Relaxed structures: P63/mmc Co(0001) on I4/mmm TiGa3(101)

10 cells of Co(0001) on 3 of TiGa3(101), with [11-20] along [11-1]; the film is strained by +3.8% and −2.4% in the plane and −0.8% along its normal. The learned potential PET-MAD placed the film on the substrate, for up to three pairs of terminations. DFT then relaxed up to 6 Å on each side of the interface, with the rest of the substrate held and the rest of the film rigid, and the same atoms of each slab alone.

The interface (Co60Ga36Ti12), relaxed in r2SCAN+rVV10:
108
Lattice="-1.8754 4.7411 0 -9.3769 -4.7411 0 0 0 38.4" pbc="T T F"
Ga -7.5 -1.062 7.055
Ga -3.75 -1.062 7.055
Ga -1.874 3.679 7.055
Ga -9.379 -2.666 7.697
Ga -5.628 -2.666 7.697
Ga -3.753 2.075 7.697
Ti -9.378 0.255 8.588
Ti -5.628 0.255 8.588
Ti -1.877 0.255 8.588
Ga -7.502 -1.753 9.564
Ga -3.751 -1.753 9.564
Ga -1.876 2.988 9.564
Ga -9.375 -3.746 10.342
Ga -7.499 0.995 10.342
Ga -3.749 0.995 10.342
Ga -9.378 -0.97 11.211
Ga -5.627 -0.97 11.211
Ga -3.752 3.771 11.211
Ti -7.501 -2.967 12.066
Ti -5.626 1.774 12.066
Ti -1.875 1.774 12.066
Ga -7.502 -0.226 12.927
Ga -3.751 -0.226 12.927
Ga -1.875 4.515 12.927
Ga -9.377 -2.225 13.788
Ga -5.626 -2.225 13.788
Ga -3.751 2.516 13.788
Ga -9.389 0.51 14.634
Ga -5.633 0.495 14.64
Ga -1.857 0.517 14.623
Ti -7.503 -1.49 15.541
Ti -3.76 -1.488 15.502
Ti -1.882 3.271 15.512
Ga -7.536 1.227 16.335
Ga -3.744 1.247 16.289
Ga -9.383 -3.463 16.367
Ga -1.894 -0.664 17.226
Ga -5.614 -0.788 17.294
Ga -9.398 -0.673 17.275
Ga -5.601 1.893 17.961
Ga -1.939 1.997 18.065
Ga -7.514 -2.817 18.157
Ti -7.455 -0.11 19.142
Ti -3.732 0.029 19.066
Ti -0.09 0.095 19.095
Ga -5.456 -2.201 19.612
Ga -9.494 -1.905 19.595
Ga -3.882 2.796 19.568
Co -7.528 -3.379 21.023
Co -2.049 -0.181 21.375
Co -4.572 0.398 21.409
Co -8.465 -0.982 21.539
Co -10.865 -0.675 21.457
Co -6.995 0.902 21.492
Co -5.504 2.763 21.456
Co -9.916 -3.094 21.572
Co -2.917 2.125 21.57
Co -6.109 -1.392 21.651
Co -6.177 -2.955 23.432
Co -8.543 -2.508 23.4
Co -9.545 -0.073 23.404
Co -0.702 0.285 23.435
Co -3.126 0.751 23.424
Co -4.059 3.151 23.403
Co -4.621 -1.088 23.454
Co -7.115 -0.535 23.516
Co -5.574 1.296 23.459
Co -1.596 2.696 23.48
Co -7.57 -3.458 25.488
Co -10 -3.006 25.469
Co -6.08 -1.554 25.467
Co -8.528 -1.093 25.453
Co -10.942 -0.625 25.479
Co -2.129 -0.147 25.469
Co -4.581 0.343 25.471
Co -7.015 0.828 25.488
Co -3.071 2.216 25.458
Co -5.507 2.711 25.471
Co -6.182 -2.984 27.434
Co -8.62 -2.51 27.434
Co -4.682 -1.088 27.434
Co -7.12 -0.614 27.434
Co -9.558 -0.139 27.434
Co -0.744 0.335 27.434
Co -3.182 0.809 27.434
Co -5.62 1.283 27.434
Co -1.681 2.705 27.434
Co -4.119 3.179 27.434
Co -7.495 -3.458 29.42
Co -9.933 -2.984 29.42
Co -5.995 -1.562 29.42
Co -8.433 -1.088 29.42
Co -10.871 -0.614 29.42
Co -2.057 -0.14 29.42
Co -4.494 0.335 29.42
Co -6.932 0.809 29.42
Co -2.994 2.231 29.42
Co -5.432 2.705 29.42
Co -6.182 -2.984 31.406
Co -8.62 -2.51 31.406
Co -4.682 -1.088 31.406
Co -7.12 -0.614 31.406
Co -9.558 -0.139 31.406
Co -0.744 0.335 31.406
Co -3.182 0.809 31.406
Co -5.62 1.283 31.406
Co -1.681 2.705 31.406
Co -4.119 3.179 31.406

The strained slab of P63/mmc Co(0001) alone (Co60), relaxed in r2SCAN+rVV10:
60
Lattice="-1.8754 4.7411 0 -9.3769 -4.7411 0 0 0 23.04" pbc="T T F"
Co -7.548 -3.475 6.591
Co -9.986 -3.001 6.591
Co -6.047 -1.579 6.591
Co -8.486 -1.105 6.591
Co -10.923 -0.631 6.591
Co -2.109 -0.156 6.591
Co -4.547 0.318 6.591
Co -6.985 0.792 6.591
Co -3.047 2.214 6.591
Co -5.485 2.688 6.591
Co -6.169 -3.008 8.509
Co -8.607 -2.534 8.509
Co -4.669 -1.112 8.509
Co -7.107 -0.638 8.509
Co -9.545 -0.164 8.509
Co -0.73 0.31 8.509
Co -3.168 0.785 8.509
Co -5.606 1.259 8.509
Co -1.668 2.681 8.509
Co -4.106 3.155 8.509
Co -7.596 -3.475 10.553
Co -10.034 -3.001 10.553
Co -6.095 -1.579 10.553
Co -8.533 -1.105 10.553
Co -10.971 -0.631 10.553
Co -2.157 -0.157 10.553
Co -4.595 0.317 10.553
Co -7.033 0.792 10.553
Co -3.095 2.214 10.553
Co -5.533 2.688 10.553
Co -6.211 -2.999 12.513
Co -8.649 -2.525 12.513
Co -4.711 -1.103 12.513
Co -7.149 -0.629 12.513
Co -9.587 -0.155 12.513
Co -0.772 0.319 12.513
Co -3.21 0.793 12.513
Co -5.648 1.267 12.513
Co -1.71 2.69 12.513
Co -4.148 3.164 12.513
Co -7.524 -3.473 14.499
Co -9.962 -2.999 14.499
Co -6.023 -1.577 14.499
Co -8.461 -1.103 14.499
Co -10.899 -0.629 14.499
Co -2.085 -0.155 14.499
Co -4.523 0.319 14.499
Co -6.961 0.793 14.499
Co -3.023 2.216 14.499
Co -5.461 2.69 14.499
Co -6.211 -2.999 16.486
Co -8.649 -2.525 16.486
Co -4.711 -1.103 16.486
Co -7.149 -0.629 16.486
Co -9.587 -0.155 16.486
Co -0.772 0.319 16.486
Co -3.21 0.793 16.486
Co -5.648 1.267 16.486
Co -1.71 2.69 16.486
Co -4.148 3.164 16.486

The interface (Co60Ga36Ti12), relaxed in r2SCAN+rVV10:
108
Lattice="-1.8754 4.7411 0 -9.3769 -4.7411 0 0 0 38.4" pbc="T T F"
Ga -9.378 -4.082 7.052
Ga -7.503 0.66 7.052
Ga -3.752 0.66 7.052
Ti -9.377 -1.201 7.886
Ti -5.626 -1.201 7.886
Ti -3.751 3.54 7.886
Ga -7.502 -3.135 8.589
Ga -5.627 1.606 8.589
Ga -1.876 1.606 8.589
Ga -7.497 -0.423 9.582
Ga -3.747 -0.423 9.582
Ga -1.871 4.318 9.582
Ga -9.374 -2.461 10.396
Ga -5.623 -2.461 10.396
Ga -3.748 2.28 10.396
Ti -9.377 0.286 11.302
Ti -5.626 0.286 11.302
Ti -1.875 0.287 11.302
Ga -7.501 -1.71 12.138
Ga -3.751 -1.71 12.138
Ga -1.875 3.032 12.138
Ga -9.377 -3.709 13
Ga -7.501 1.032 13
Ga -3.751 1.032 13
Ga -9.377 -0.968 13.861
Ga -5.626 -0.968 13.861
Ga -3.751 3.773 13.861
Ti -7.496 -2.955 14.729
Ti -5.623 1.78 14.749
Ti -1.861 1.773 14.715
Ga -7.464 -0.238 15.615
Ga -3.736 -0.23 15.583
Ga -1.898 4.511 15.575
Ga -9.377 -2.215 16.435
Ga -3.688 2.506 16.416
Ga -5.646 -2.222 16.482
Ga -9.393 0.539 17.117
Ga -5.578 0.536 17.306
Ga -1.846 0.586 17.265
Ti -3.647 -1.507 18.044
Ti -1.8 3.327 18.159
Ti -7.631 -1.511 18.264
Ga -3.74 1.338 19.235
Ga -9.618 -3.13 19.316
Ga -6.985 1.445 19.342
Ga -9.301 0.384 19.516
Ga -5.517 -0.738 19.606
Ga -1.853 -0.495 19.582
Co -9.42 -0.987 21.445
Co -3.17 0.099 21.442
Co -1.623 1.965 21.367
Co -3.998 2.524 21.427
Co -8.44 -3.213 21.47
Co -4.553 -1.853 21.491
Co -6.987 -1.314 21.456
Co -5.512 0.652 21.516
Co -7.961 0.997 21.514
Co -2.395 4.394 21.462
Co -5.948 -2.289 23.408
Co -8.362 -1.807 23.416
Co -1.997 -0.826 23.358
Co -4.461 -0.383 23.411
Co -6.877 0.089 23.422
Co -9.338 0.531 23.402
Co -0.513 1.07 23.376
Co -2.955 1.52 23.37
Co -5.372 2.013 23.433
Co -1.449 3.384 23.387
Co -8.45 -3.226 25.432
Co -4.516 -1.796 25.443
Co -6.951 -1.326 25.445
Co -9.39 -0.86 25.438
Co -3.012 0.099 25.417
Co -5.451 0.58 25.444
Co -7.897 1.042 25.433
Co -1.516 1.989 25.431
Co -3.943 2.478 25.429
Co -2.444 4.368 25.408
Co -5.905 -2.274 27.389
Co -8.343 -1.8 27.389
Co -1.966 -0.852 27.389
Co -4.404 -0.377 27.389
Co -6.842 0.097 27.389
Co -9.28 0.571 27.389
Co -0.466 1.045 27.389
Co -2.904 1.519 27.389
Co -5.342 1.993 27.389
Co -1.404 3.415 27.389
Co -8.53 -3.222 29.376
Co -4.592 -1.8 29.376
Co -7.03 -1.326 29.376
Co -9.468 -0.851 29.376
Co -3.091 0.097 29.376
Co -5.529 0.571 29.376
Co -7.968 1.045 29.376
Co -1.591 1.993 29.376
Co -4.029 2.467 29.376
Co -2.529 4.364 29.376
Co -5.905 -2.274 31.362
Co -8.343 -1.8 31.362
Co -1.966 -0.852 31.362
Co -4.404 -0.377 31.362
Co -6.842 0.097 31.362
Co -9.28 0.571 31.362
Co -0.466 1.045 31.362
Co -2.904 1.519 31.362
Co -5.342 1.993 31.362
Co -1.404 3.415 31.362
